Relaxed point defects in Ti2ON2 (P1)

Each is one defect in a periodic cell, named by the atoms that it adds and removes. Nearby atoms may have rearranged, and its site needn't be the most stable one. Unless it was free, the lattice is the bulk crystal's, which may come from another functional.

Al in place of one Ti atom (AlN32O16Ti31, charge -1), loosely relaxed in r2SCAN:
80
Lattice="-5.418 3.8463 -6.6824 5.4135 -3.8564 -6.685 -5.44 -7.7077 -0.0018" pbc="T T T"
O -3.155 -4.774 -12.262
O -0.42 -1.498 -12.083
Ti -5.242 -4.951 -11.91
N -4.598 -6.947 -11.692
N -1.912 -6.22 -10.481
N -1.857 0.077 -10.48
O -2.888 -2.369 -10.426
Ti -2.676 -4.382 -10.274
Ti 0.093 -0.453 -10.332
N -4.691 -4.244 -10.175
O -0.738 -3.886 -10.216
Ti -8.056 -5.841 -10.056
N 1.264 -2.13 -10.139
N -4.442 -7.062 -8.977
O -1.953 -8.905 -8.909
O -4.643 -1.2 -8.914
Ti -2.624 -0.91 -8.939
N -6.903 -4.818 -8.724
N 1.249 -4.82 -8.718
Ti -7.745 -3.06 -8.666
Ti -2.46 -6.858 -8.62
Ti 0.384 -3.083 -8.64
O -0.753 -1.33 -8.584
Ti -4.939 -5.152 -8.367
N -2.859 -4.943 -8.374
N -0.426 -6.858 -8.317
N -3.119 0.846 -8.312
Ti -4.833 -7.979 -7.251
Ti -7.557 -0.277 -7.267
O -0.186 -9.61 -7.164
O -8.861 -3.986 -7.17
O -0.725 -3.996 -7.163
O -2.877 -1.927 -7.17
N -6.874 -2.238 -7.109
N 1.253 -2.243 -7.095
Ti -7.601 -5.666 -6.997
Ti -2.273 -9.462 -6.916
Ti 0.529 -5.678 -6.944
N 3.461 -3.779 -6.851
Ti -4.963 -1.776 -6.947
N -3.012 -7.577 -6.783
N -5.722 -6.26 -6.795
N 2.429 -6.261 -6.788
N -4.674 -3.799 -6.836
N -5.698 0.115 -6.805
Ti -10.831 -3.864 -6.685
Ti -2.704 -3.888 -6.681
N -0.295 -6.917 -5.664
Ti -8.086 -2.906 -5.552
Ti 0.061 -2.916 -5.561
O -0.441 -0.915 -5.584
N -2.995 0.77 -5.645
O -3.11 -5.391 -5.385
Ti -5.226 -4.975 -5.351
Ti 2.92 -4.956 -5.363
N -7.144 -4.642 -5.255
N 1.002 -4.625 -5.253
Ti -2.453 -1.127 -5.217
Al -2.244 -7.062 -5.066
N -4.423 -1.377 -5.051
Ti -4.872 0.57 -5.073
N -1.734 -9.06 -5.049
N -1.878 -3.092 -5.004
Ti 0.4 -6.152 -3.978
Ti -2.282 1.566 -3.96
N -4.572 -3.776 -3.796
N 0.818 -2.359 -3.802
O -5.613 -6.211 -3.734
O -3.464 -7.703 -3.603
Ti -2.618 -4.316 -3.642
Ti 0.075 -0.517 -3.582
N -1.474 -5.992 -3.474
N -1.96 -0.395 -3.493
Ti -5.353 -2.008 -3.332
Ti -5.358 -4.75 -2.253
N -1.717 -3.204 -2.295
Ti 0.28 -2.987 -1.977
O -3.473 -5.166 -1.89
Ti -2.213 -1.291 -1.676
N -0.121 -1.078 -1.696

Al in place of one Ti atom (AlN32O16Ti31, charge +1), loosely relaxed in r2SCAN:
80
Lattice="-5.418 3.8463 -6.6824 5.4135 -3.8564 -6.685 -5.44 -7.7077 -0.0018" pbc="T T T"
O -3.186 -4.772 -12.298
O -0.429 -1.488 -12.076
Ti -5.166 -4.984 -11.931
N -4.604 -6.941 -11.688
N -1.914 -6.173 -10.489
N -1.867 0.079 -10.479
O -2.913 -2.35 -10.42
Ti 0.074 -0.449 -10.354
Ti -2.688 -4.359 -10.232
N -4.698 -4.247 -10.194
O -0.757 -3.792 -10.218
N 1.264 -2.088 -10.13
Ti -2.624 1.848 -10.025
N -4.426 -7.055 -8.98
O -1.898 -8.902 -8.861
O -4.654 -1.196 -8.924
Ti -2.639 -0.904 -8.928
N 0.124 -7.123 -8.701
Ti -2.553 -6.911 -8.725
N -6.889 -4.857 -8.711
N 1.247 -4.725 -8.699
Ti -7.74 -3.062 -8.673
Ti 0.363 -3.034 -8.615
O -0.749 -1.263 -8.548
N -2.844 -4.973 -8.36
Ti -4.945 -5.122 -8.349
N -3.13 0.846 -8.299
Ti -7.576 -0.306 -7.265
O -0.174 -9.676 -7.191
Ti -4.885 -7.99 -7.242
O -0.75 -3.983 -7.169
O -2.891 -1.932 -7.17
O -8.845 -4.026 -7.147
N -6.873 -2.245 -7.094
N 1.247 -2.204 -7.072
Ti -2.282 -9.483 -6.951
Ti 0.605 -5.715 -7.038
Ti -7.643 -5.647 -6.988
N 3.451 -3.782 -6.854
Ti -4.978 -1.77 -6.947
N -3.005 -7.549 -6.829
N 2.45 -6.253 -6.799
N -4.697 -3.796 -6.829
N -5.714 0.116 -6.808
N -5.703 -6.241 -6.748
Ti -2.71 -3.864 -6.659
Ti -5.396 3.817 -6.691
N -0.316 -6.938 -5.749
Ti -8.069 -2.911 -5.55
Ti 0.032 -2.928 -5.554
O -0.458 -0.911 -5.587
N -3.001 0.774 -5.633
Ti -5.26 -5.007 -5.374
Ti 2.899 -4.944 -5.362
O -3.241 -5.287 -5.288
N 0.985 -4.654 -5.297
N -7.163 -4.642 -5.21
Ti -2.449 -1.123 -5.2
N -1.729 -9.061 -5.069
Ti -2.19 -7.136 -5.104
N -4.435 -1.363 -5.053
Ti -4.872 0.615 -5.095
N -1.896 -3.089 -4.989
Ti 0.413 -6.128 -4.001
Ti -2.294 1.581 -3.93
N 0.804 -2.37 -3.804
O -5.57 -6.201 -3.652
Ti -2.649 -4.291 -3.571
Ti 0.065 -0.527 -3.57
O -3.441 -7.746 -3.545
N -1.436 -5.978 -3.474
N -1.957 -0.388 -3.488
Ti -5.374 -1.813 -3.384
N -4.612 -3.581 -3.348
N -1.72 -3.216 -2.282
Al -5.342 -5.129 -2.16
Ti 0.267 -3.011 -1.98
O -3.479 -5.304 -1.924
Ti -2.21 -1.275 -1.678
N -0.129 -1.084 -1.697

Al in place of one Ti atom (AlN32O16Ti31, charge +3), loosely relaxed in r2SCAN:
80
Lattice="-5.418 3.8463 -6.6824 5.4135 -3.8564 -6.685 -5.44 -7.7077 -0.0018" pbc="T T T"
O -3.186 -4.768 -12.261
O -0.457 -1.487 -12.054
Ti -5.156 -5.007 -11.917
N -4.599 -6.952 -11.659
N -1.877 0.084 -10.458
N -1.899 -6.169 -10.448
O -2.913 -2.353 -10.376
Ti 0.056 -0.442 -10.334
Ti -2.702 -4.347 -10.223
N -4.71 -4.246 -10.185
O -0.761 -3.755 -10.223
Ti 0.007 -5.566 -10.104
N 1.273 -2.074 -10.107
Ti -2.643 1.858 -10.024
N -4.467 -7.041 -8.964
O -4.675 -1.189 -8.921
Ti -2.654 -0.904 -8.913
O -1.834 -8.857 -8.816
Ti -2.641 -6.897 -8.697
N -6.918 -4.856 -8.716
N 1.154 -4.79 -8.666
Ti -7.763 -3.07 -8.636
Ti 0.36 -3.027 -8.616
O -0.763 -1.281 -8.532
Ti -4.979 -5.104 -8.358
N -2.867 -4.972 -8.346
N -3.167 0.858 -8.294
Ti -4.921 -8.024 -7.234
O -2.915 -1.924 -7.157
Ti -7.593 -0.278 -7.236
O -0.156 -9.692 -7.135
O -8.862 -4.016 -7.135
O -0.759 -3.964 -7.128
N -6.9 -2.232 -7.081
N 1.242 -2.208 -7.069
Ti -7.677 -5.64 -7.001
Ti -5.003 -1.763 -6.953
Ti -2.293 -9.47 -6.933
N -3.04 -7.554 -6.817
N -5.748 -6.267 -6.786
N 2.407 -6.237 -6.764
Ti 0.558 -5.55 -6.821
N -4.721 -3.802 -6.825
N 3.439 -3.781 -6.832
N -5.741 0.136 -6.81
Ti -2.739 -3.845 -6.658
Ti -5.403 3.801 -6.664
N -0.303 -6.926 -5.781
O -0.481 -0.899 -5.58
N -3.009 0.792 -5.622
Ti -8.054 -2.917 -5.52
Ti 0.013 -2.877 -5.534
Ti -5.267 -5.105 -5.449
O -3.241 -5.297 -5.273
Ti 2.945 -4.944 -5.349
N -7.136 -4.633 -5.211
N 0.981 -4.616 -5.223
Ti -2.466 -1.1 -5.188
N -1.728 -9.054 -5.065
Ti -2.207 -7.151 -5.095
N -4.47 -1.331 -5.073
Ti -4.878 0.637 -5.11
N -1.893 -3.081 -4.985
Ti 0.448 -6.15 -3.949
Ti -2.301 1.6 -3.929
N 0.779 -2.355 -3.791
O -5.559 -6.181 -3.681
O -3.457 -7.747 -3.552
Ti -2.472 -4.385 -3.619
Ti 0.051 -0.53 -3.558
N -1.406 -6.033 -3.464
N -1.984 -0.367 -3.472
N -4.298 -3.37 -3.378
N -5.158 -3.484 -2.496
N -1.777 -3.2 -2.264
Al -5.345 -5.317 -2.113
O -3.501 -5.332 -1.99
Ti 0.249 -2.993 -1.97
Ti -2.259 -1.277 -1.662
N -0.155 -1.069 -1.685

Al in place of one Ti atom (AlN32O16Ti31, atomic moments summing to 0.7 μB), loosely relaxed in r2SCAN:
80
Lattice="-5.418 3.8463 -6.6824 5.4135 -3.8564 -6.685 -5.44 -7.7077 -0.0018" pbc="T T T"
O -3.163 -4.779 -12.273
O -0.421 -1.492 -12.079
Ti -5.174 -4.977 -11.921
N -4.598 -6.943 -11.699
N -1.898 -6.212 -10.482
N -1.859 0.077 -10.476
O -2.891 -2.366 -10.419
Ti -2.669 -4.373 -10.253
Ti 0.093 -0.448 -10.336
N -4.686 -4.26 -10.184
O -0.738 -3.854 -10.219
N 1.268 -2.116 -10.13
Ti -2.623 1.853 -10.022
N -4.432 -7.057 -8.978
O -1.921 -8.911 -8.896
O -4.646 -1.199 -8.913
Ti -2.631 -0.907 -8.934
Ti -2.421 -6.869 -8.661
N -6.89 -4.818 -8.709
N 1.248 -4.809 -8.719
Ti -7.774 -3.058 -8.655
Ti 0.378 -3.064 -8.641
O -0.748 -1.312 -8.569
Ti -4.936 -5.153 -8.361
N -2.844 -4.949 -8.372
N -0.361 -6.922 -8.311
N -3.116 0.846 -8.304
Ti -4.864 -7.977 -7.269
Ti -7.585 -0.287 -7.287
O -0.176 -9.634 -7.214
O -8.855 -4 -7.158
O -0.72 -3.996 -7.17
O -2.881 -1.919 -7.172
N -6.887 -2.238 -7.11
N 1.256 -2.23 -7.093
Ti -2.276 -9.48 -6.961
Ti -7.597 -5.663 -6.983
Ti 0.544 -5.675 -7.026
Ti -4.984 -1.769 -6.948
N -3 -7.58 -6.813
N -5.703 -6.261 -6.774
N 2.426 -6.262 -6.799
N -4.687 -3.788 -6.827
N 3.452 -3.786 -6.843
N -5.711 0.113 -6.803
Ti -2.705 -3.859 -6.694
N -0.303 -6.935 -5.665
Ti -8.076 -2.922 -5.556
Ti 0.065 -2.918 -5.553
O -0.44 -0.909 -5.574
N -2.996 0.771 -5.638
O -3.159 -5.336 -5.38
Ti 2.908 -4.957 -5.36
Ti -5.216 -4.954 -5.344
N -7.149 -4.65 -5.234
N 0.988 -4.64 -5.244
Ti -2.445 -1.11 -5.216
N -1.722 -9.082 -5.063
Ti -2.181 -7.136 -5.086
Ti -4.881 0.588 -5.074
N -1.875 -3.089 -5.011
N -4.424 -1.376 -5.049
Ti 0.416 -6.133 -3.971
Ti -2.273 1.579 -3.93
N -4.579 -3.721 -3.774
N 0.818 -2.352 -3.796
O -5.576 -6.189 -3.629
Ti -2.622 -4.303 -3.645
Ti 0.054 -0.495 -3.568
O -3.44 -7.731 -3.545
N -1.451 -5.972 -3.458
N -1.957 -0.388 -3.489
Ti -5.346 -1.987 -3.353
N -1.715 -3.197 -2.298
Al -5.364 -4.918 -2.175
Ti 0.273 -2.99 -1.977
O -3.508 -5.167 -1.929
Ti -2.212 -1.295 -1.673
N -0.128 -1.081 -1.69
Ti -5.426 -7.712 -0.017

Al in place of one Ti atom (AlN32O16Ti31, charge +2, atomic moments summing to 0.7 μB), loosely relaxed in r2SCAN:
80
Lattice="-5.418 3.8463 -6.6824 5.4135 -3.8564 -6.685 -5.44 -7.7077 -0.0018" pbc="T T T"
O -3.194 -4.768 -12.275
O -0.448 -1.486 -12.055
Ti -5.161 -5.001 -11.91
N -4.606 -6.949 -11.661
N -1.92 -6.164 -10.458
N -1.872 0.09 -10.462
O -2.916 -2.347 -10.386
Ti 0.058 -0.446 -10.334
Ti -2.696 -4.347 -10.223
N -4.709 -4.239 -10.181
O -0.758 -3.78 -10.225
N 1.267 -2.084 -10.111
Ti -2.635 1.861 -10.013
N -4.462 -7.043 -8.965
O -4.669 -1.187 -8.918
Ti -2.648 -0.897 -8.913
O -1.879 -8.893 -8.814
Ti -2.628 -6.908 -8.705
N -6.899 -4.844 -8.704
N 1.181 -4.788 -8.684
Ti -7.753 -3.064 -8.64
Ti 0.364 -3.04 -8.623
O -0.757 -1.273 -8.537
Ti -4.967 -5.106 -8.329
N -2.859 -4.974 -8.348
N -3.144 0.86 -8.291
Ti -7.592 -0.281 -7.255
Ti -4.911 -8.002 -7.226
O -2.9 -1.916 -7.164
O -0.166 -9.689 -7.143
O -8.855 -4.01 -7.136
O -0.751 -3.975 -7.135
N -6.89 -2.23 -7.081
N 1.235 -2.211 -7.066
Ti -7.64 -5.64 -6.976
Ti -4.992 -1.754 -6.95
Ti -2.301 -9.481 -6.933
Ti 0.572 -5.591 -6.865
N -3.029 -7.557 -6.816
N 2.425 -6.24 -6.765
N -4.704 -3.783 -6.818
N 3.44 -3.788 -6.836
N -5.73 0.135 -6.804
N -5.711 -6.236 -6.744
Ti -2.718 -3.848 -6.662
Ti -5.401 3.804 -6.67
N -0.303 -6.928 -5.769
O -0.469 -0.9 -5.574
N -2.998 0.797 -5.623
Ti -8.064 -2.907 -5.526
Ti 0.017 -2.889 -5.533
Ti -5.244 -5.005 -5.373
O -3.208 -5.302 -5.318
Ti 2.943 -4.946 -5.347
N 0.986 -4.632 -5.252
N -7.148 -4.627 -5.199
Ti -2.465 -1.108 -5.193
N -1.731 -9.049 -5.061
Ti -2.2 -7.136 -5.092
N -4.444 -1.327 -5.072
Ti -4.868 0.629 -5.1
N -1.903 -3.075 -4.982
Ti 0.421 -6.141 -3.952
Ti -2.294 1.597 -3.922
N 0.792 -2.359 -3.793
O -5.569 -6.196 -3.652
Ti -2.589 -4.338 -3.601
N -4.536 -3.558 -3.55
Ti 0.053 -0.527 -3.557
O -3.453 -7.741 -3.541
N -1.433 -5.994 -3.468
N -1.976 -0.372 -3.477
Ti -5.39 -1.779 -3.425
N -5.216 -3.453 -2.401
N -1.75 -3.205 -2.271
Al -5.347 -5.262 -2.113
O -3.495 -5.305 -1.959
Ti 0.249 -2.997 -1.967
Ti -2.251 -1.283 -1.672
N -0.147 -1.074 -1.684

Bi in place of one Ti atom (BiN32O16Ti31, charge +1), loosely relaxed in r2SCAN:
80
Lattice="-5.418 3.8463 -6.6824 5.4135 -3.8564 -6.685 -5.44 -7.7077 -0.0018" pbc="T T T"
O -3.157 -4.769 -12.282
O -0.368 -1.505 -12.126
Ti -5.119 -4.951 -11.934
N -4.596 -6.926 -11.695
N -1.907 -6.212 -10.492
N -1.785 -0.088 -10.486
O -2.902 -2.39 -10.395
Ti -2.671 -4.385 -10.258
Ti 0.138 -0.484 -10.35
N -4.697 -4.273 -10.199
O -0.734 -3.873 -10.217
N 1.275 -2.149 -10.133
Bi -2.584 1.818 -10.077
N -4.473 -7.052 -8.985
O -1.96 -8.892 -8.928
O -4.651 -1.248 -8.88
Ti -2.642 -1.035 -8.89
Ti -2.47 -6.852 -8.661
N 1.247 -4.829 -8.718
N -6.851 -4.754 -8.648
Ti 0.379 -3.077 -8.64
Ti -7.763 -3.017 -8.627
Ti -5.181 0.847 -8.595
O -0.733 -1.375 -8.546
N -2.857 -4.933 -8.381
N -0.435 -6.856 -8.311
Ti -4.931 -5.149 -8.348
N -3.115 0.767 -8.252
Ti -4.893 -7.978 -7.271
Ti -7.571 -0.272 -7.275
O -0.178 -9.631 -7.202
O -8.861 -3.993 -7.162
O -0.723 -4.009 -7.165
O -2.866 -1.93 -7.158
N -6.883 -2.245 -7.098
N 1.264 -2.235 -7.084
Ti -2.292 -9.476 -7.017
Ti 0.538 -5.659 -6.998
Ti -7.602 -5.659 -6.922
N 3.452 -3.788 -6.852
Ti -4.982 -1.791 -6.929
N -3.02 -7.567 -6.843
N -5.705 -6.251 -6.766
N 2.423 -6.276 -6.802
N -4.678 -3.784 -6.836
N -5.714 0.111 -6.803
Ti -10.83 -3.855 -6.7
Ti -2.707 -3.882 -6.695
N -0.3 -6.908 -5.654
Ti 0.041 -2.917 -5.576
O -0.478 -0.915 -5.61
N -2.988 0.767 -5.642
Ti -8.082 -2.921 -5.547
O -3.157 -5.335 -5.406
Ti 2.925 -4.987 -5.39
Ti -5.217 -4.953 -5.349
N -7.158 -4.646 -5.236
N 1.014 -4.637 -5.25
Ti -2.455 -1.133 -5.218
N -1.705 -9.019 -5.15
Ti -2.178 -7.054 -5.119
N -4.427 -1.372 -5.055
Ti -4.88 0.573 -5.063
N -1.885 -3.092 -5.01
Ti 0.412 -6.124 -3.961
Ti -2.274 1.56 -3.956
N -4.576 -3.767 -3.789
N 0.725 -2.366 -3.821
O -5.621 -6.209 -3.726
O -3.469 -7.645 -3.588
Ti -2.625 -4.287 -3.65
Ti 0.02 -0.495 -3.567
N -1.457 -5.945 -3.469
N -1.965 -0.398 -3.488
Ti -5.352 -2.001 -3.342
N -1.705 -3.197 -2.294
Ti -5.347 -4.747 -2.25
O -3.464 -5.149 -1.881
Ti -2.22 -1.289 -1.676
N -0.119 -1.085 -1.693

Bi in place of one Ti atom (BiN32O16Ti31, charge -1), loosely relaxed in r2SCAN:
80
Lattice="-5.418 3.8463 -6.6824 5.4135 -3.8564 -6.685 -5.44 -7.7077 -0.0018" pbc="T T T"
Ti 0.008 -0.078 -13.313
O -3.174 -4.781 -12.251
O -0.467 -1.512 -12.048
Ti -5.214 -5.015 -11.833
N -4.557 -7.005 -11.632
N -1.91 -6.23 -10.474
N -1.88 0.082 -10.466
O -2.873 -2.383 -10.411
Ti -2.681 -4.371 -10.267
Ti 0.087 -0.462 -10.299
O -0.738 -3.892 -10.21
N 1.231 -2.137 -10.154
N -4.675 -4.252 -10.145
Ti -2.635 1.862 -9.994
N -4.47 -7.052 -8.957
O -4.623 -1.182 -8.912
Ti -2.627 -0.893 -8.93
O -2.141 -8.981 -8.835
Ti -2.453 -6.832 -8.65
N -6.87 -4.814 -8.701
N 1.26 -4.793 -8.709
Ti -7.676 -3.07 -8.615
Ti 0.372 -3.079 -8.647
O -0.755 -1.324 -8.563
Ti -4.926 -5.157 -8.358
N -2.854 -4.936 -8.377
N -0.519 -6.689 -8.281
N -3.101 0.858 -8.282
Ti -4.878 -7.965 -7.257
Ti -7.519 -0.261 -7.252
O -8.843 -3.954 -7.16
O -0.72 -3.985 -7.167
O -2.855 -1.909 -7.168
N 1.231 -2.246 -7.077
Ti -7.582 -5.651 -6.986
Ti 0.526 -5.649 -7.006
N -6.815 -2.238 -7.026
O -0.259 -9.732 -6.923
Ti -2.348 -9.492 -6.891
N -4.652 -3.774 -6.881
Ti -4.944 -1.76 -6.947
N -3.036 -7.59 -6.764
N 2.416 -6.28 -6.793
N -5.715 -6.242 -6.803
N 3.427 -3.818 -6.824
N -5.651 0.154 -6.815
Ti -2.694 -3.853 -6.713
N -0.269 -6.985 -5.642
O -0.456 -0.915 -5.595
N -2.987 0.788 -5.638
Ti -8.074 -2.91 -5.542
Ti 0.076 -2.919 -5.547
O -3.103 -5.32 -5.412
Ti 2.902 -4.967 -5.359
Ti -5.206 -4.919 -5.388
N -7.139 -4.624 -5.235
N 0.971 -4.647 -5.235
Ti -2.439 -1.113 -5.218
Ti -2.166 -7.109 -5.055
N -4.415 -1.344 -5.065
Ti -4.872 0.568 -5.067
N -1.762 -9.038 -4.972
N -1.846 -3.065 -5.011
O -5.64 -6.33 -4.021
Ti 0.431 -6.149 -3.972
Ti -2.305 1.577 -3.983
N -4.472 -3.68 -3.892
N 0.844 -2.332 -3.808
Ti -2.567 -4.26 -3.674
Ti 0.054 -0.516 -3.603
N -1.41 -5.987 -3.48
N -1.972 -0.402 -3.488
O -3.467 -7.667 -3.439
Ti -5.353 -1.983 -3.352
N -1.663 -3.149 -2.293
Bi -5.316 -4.897 -2.204
Ti 0.275 -2.963 -1.954
O -3.184 -5.124 -1.844
Ti -2.207 -1.28 -1.673
N -0.114 -1.044 -1.683

Bi in place of one Ti atom (BiN32O16Ti31, atomic moments summing to 0.8 μB), loosely relaxed in r2SCAN:
80
Lattice="-5.418 3.8463 -6.6824 5.4135 -3.8564 -6.685 -5.44 -7.7077 -0.0018" pbc="T T T"
O -3.156 -4.766 -12.285
O -0.352 -1.51 -12.131
Ti -5.12 -4.945 -11.953
N -4.595 -6.926 -11.701
N -1.907 -6.212 -10.496
N -1.766 -0.145 -10.476
O -2.918 -2.415 -10.41
Ti -2.688 -4.384 -10.26
Ti 0.146 -0.493 -10.349
N -4.709 -4.286 -10.203
O -0.738 -3.876 -10.211
N 1.275 -2.157 -10.125
Bi -2.575 1.814 -10.105
N -4.468 -7.052 -8.987
O -1.963 -8.877 -8.939
O -4.652 -1.25 -8.883
Ti -2.633 -1.019 -8.88
Ti -2.474 -6.85 -8.669
N 1.249 -4.828 -8.718
N -6.833 -4.712 -8.604
Ti 0.385 -3.076 -8.63
Ti -7.759 -3.018 -8.628
Ti -5.174 0.841 -8.607
O -0.724 -1.373 -8.528
N -2.86 -4.929 -8.381
N -0.434 -6.849 -8.311
Ti -4.934 -5.143 -8.335
N -3.119 0.736 -8.208
Ti -4.887 -7.981 -7.274
Ti -7.564 -0.272 -7.276
O -0.167 -9.644 -7.231
O -8.863 -3.993 -7.169
O -0.725 -4.011 -7.161
N -6.884 -2.231 -7.086
N 1.27 -2.239 -7.085
O -2.869 -1.94 -7.143
Ti -2.278 -9.474 -7.028
Ti 0.545 -5.652 -6.993
N -3.022 -7.559 -6.851
Ti -7.6 -5.661 -6.926
N 3.456 -3.794 -6.853
Ti -4.983 -1.785 -6.926
N -5.704 -6.259 -6.765
N 2.425 -6.276 -6.8
N -4.682 -3.782 -6.829
N -5.713 0.106 -6.791
Ti -10.828 -3.859 -6.699
Ti -2.71 -3.881 -6.693
N -0.283 -6.891 -5.655
Ti -8.081 -2.917 -5.55
Ti 0.031 -2.911 -5.574
O -0.479 -0.919 -5.618
N -2.991 0.763 -5.626
O -3.16 -5.333 -5.406
Ti 2.927 -4.992 -5.386
Ti -5.223 -4.952 -5.347
N 1.025 -4.627 -5.251
N -1.676 -8.996 -5.218
N -7.16 -4.642 -5.238
Ti -2.461 -1.138 -5.21
Ti -2.176 -7.059 -5.13
Ti -4.879 0.565 -5.057
N -1.893 -3.093 -5.005
N -4.428 -1.379 -5.044
Ti 0.418 -6.126 -3.963
Ti -2.274 1.559 -3.959
N -4.579 -3.764 -3.795
N 0.654 -2.385 -3.806
O -5.635 -6.198 -3.728
O -3.485 -7.602 -3.603
Ti -2.625 -4.289 -3.647
Ti 0.021 -0.503 -3.561
N -1.454 -5.944 -3.469
N -1.966 -0.4 -3.483
Ti -5.359 -1.999 -3.337
Ti -5.348 -4.739 -2.258
N -1.716 -3.198 -2.291
O -3.467 -5.135 -1.885
Ti -2.219 -1.294 -1.677
N -0.114 -1.086 -1.691

Sb in place of one O atom (N32O15SbTi32, charge +1), loosely relaxed in r2SCAN:
80
Lattice="-5.418 3.8463 -6.6824 5.4135 -3.8564 -6.685 -5.44 -7.7077 -0.0018" pbc="T T T"
O -3.153 -4.763 -12.28
O -0.313 -1.49 -12.157
Ti -2.281 -1.254 -12.147
Ti -5.145 -4.979 -11.956
N -4.525 -6.912 -11.757
Ti -5.053 -2.438 -10.613
O -2.957 -2.42 -10.604
N -1.882 -6.193 -10.483
Ti 0.24 -0.355 -10.468
N -1.665 0.107 -10.533
Ti -2.683 -4.344 -10.269
N -4.682 -4.348 -10.182
O -0.733 -3.835 -10.143
N 1.25 -2.103 -10.107
Ti -3.594 -0.348 -10.107
Ti -7.92 -5.723 -10.016
O -1.931 -8.899 -8.908
N -4.425 -7.104 -8.933
O -4.795 -1.259 -8.864
Ti -2.44 -6.838 -8.659
N -6.837 -4.776 -8.658
N 1.268 -4.835 -8.708
Ti 0.445 -3.187 -8.649
Ti -7.748 -3.064 -8.599
Ti -5.205 0.879 -8.455
N -2.835 -4.929 -8.36
Sb -1.802 -0.869 -8.389
N -0.408 -6.852 -8.295
Ti -4.904 -5.15 -8.314
N -3.06 0.792 -8.339
Ti -7.594 -0.298 -7.269
O -0.158 -9.62 -7.194
O -8.826 -4.002 -7.173
O -0.695 -3.968 -7.16
Ti -4.752 -7.905 -7.133
N -6.859 -2.244 -7.078
N 1.221 -2.165 -7.129
Ti -2.266 -9.493 -6.967
Ti -7.572 -5.694 -6.959
O -2.881 -1.916 -7.009
Ti 0.546 -5.659 -6.925
N 3.472 -3.777 -6.877
Ti -4.956 -1.773 -6.933
N -2.926 -7.547 -6.798
N 2.421 -6.276 -6.827
N -4.655 -3.785 -6.811
N -5.682 -6.23 -6.739
N -5.723 0.1 -6.729
Ti -2.697 -3.928 -6.645
N -0.287 -6.953 -5.659
Ti -8 -2.914 -5.559
Ti 0.076 -2.898 -5.559
N -2.977 0.745 -5.608
O -0.392 -0.904 -5.501
O -3.136 -5.345 -5.377
Ti -5.221 -4.94 -5.309
N -7.152 -4.648 -5.212
N 1.023 -4.641 -5.214
N -1.706 -9.09 -5.083
Ti -2.162 -7.129 -5.061
Ti -2.487 -1.167 -5.099
N -1.823 -3.11 -4.964
N -4.417 -1.37 -4.983
Ti -4.838 0.576 -5.019
Ti -2.266 1.566 -3.922
N -4.562 -3.77 -3.771
N 0.913 -2.425 -3.774
O -5.574 -6.238 -3.721
Ti -2.595 -4.316 -3.629
Ti 0.109 -0.541 -3.582
O -3.418 -7.735 -3.528
N -1.489 -5.99 -3.461
N -1.929 -0.375 -3.435
Ti -5.359 -2.02 -3.325
N -1.674 -3.196 -2.27
Ti -5.336 -4.737 -2.242
O -3.445 -5.15 -1.858
Ti -2.192 -1.286 -1.693
N -0.096 -1.066 -1.681
Ti -5.389 -7.669 -0.089

Sb in place of one O atom (N32O15SbTi32, charge +3), loosely relaxed in r2SCAN:
80
Lattice="-5.418 3.8463 -6.6824 5.4135 -3.8564 -6.685 -5.44 -7.7077 -0.0018" pbc="T T T"
O -3.196 -4.849 -12.246
Sb -1.838 -1.795 -11.962
Ti -5.17 -5.01 -11.868
N -4.663 -7.109 -11.808
N -1.882 -6.251 -10.485
N -1.782 0.065 -10.407
O -2.897 -2.451 -10.274
Ti -2.685 -4.447 -10.236
N -4.688 -4.319 -10.159
O -0.721 -3.924 -10.15
N 1.228 -2.106 -10.193
Ti 0.203 -0.386 -10.207
Ti -7.948 -5.777 -9.85
O -1.92 -8.86 -8.998
N -4.403 -7.051 -8.937
O -4.62 -1.203 -8.899
Ti -2.592 -0.922 -8.855
Ti -2.384 -6.839 -8.671
N 1.285 -4.824 -8.695
Ti -5.101 0.82 -8.695
N -6.82 -4.796 -8.634
Ti -7.689 -3.066 -8.631
Ti 0.433 -3.093 -8.639
O -0.67 -1.325 -8.487
N -2.844 -4.965 -8.358
N -0.405 -6.844 -8.307
Ti -4.897 -5.17 -8.329
N -3.094 0.852 -8.282
O -0.139 -9.519 -7.23
Ti -4.858 -8.001 -7.224
O -8.789 -4.012 -7.198
O -0.731 -3.954 -7.196
O -2.862 -1.927 -7.161
Ti -2.21 -9.336 -7.099
N -6.853 -2.234 -7.065
Ti 0.551 -5.687 -6.983
N 1.413 -2.323 -7.003
Ti -4.952 -1.792 -6.957
Ti -7.565 -5.684 -6.927
N -2.962 -7.581 -6.831
N 2.403 -6.368 -6.845
N -5.672 -6.302 -6.754
N 3.63 -3.887 -6.843
N -4.673 -3.795 -6.83
N -5.655 0.167 -6.822
Ti -2.74 -3.894 -6.714
N -0.298 -7.015 -5.633
Ti -8.05 -2.953 -5.554
Ti -0.182 -2.962 -5.573
O -0.474 -0.975 -5.617
N -2.983 0.754 -5.645
O -3.124 -5.382 -5.386
Ti -5.188 -4.994 -5.335
Ti 2.399 -3.417 -5.309
N -7.122 -4.667 -5.236
N 0.875 -4.664 -5.233
Ti -2.457 -1.108 -5.213
N -1.811 -9.195 -5.085
Ti -2.18 -7.166 -5.065
Ti -4.86 0.487 -5.08
N -1.967 -3.089 -4.997
N -4.428 -1.387 -5.048
Ti 0.412 -6.153 -3.957
Ti -2.275 1.554 -3.966
N 0.972 -2.389 -3.937
N -4.552 -3.766 -3.812
O -5.557 -6.243 -3.738
Ti -2.619 -4.351 -3.653
Ti 0.126 -0.545 -3.637
O -3.384 -7.734 -3.485
N -1.43 -5.989 -3.461
N -1.934 -0.39 -3.503
Ti -5.328 -1.98 -3.332
Ti -5.3 -4.725 -2.328
N -1.67 -3.233 -2.33
O -3.431 -5.187 -1.92
N -0.051 -1.112 -1.795
Ti -2.163 -1.323 -1.739
Ti -2.146 -4.17 -0.663
Ti -5.294 -7.494 -0.272
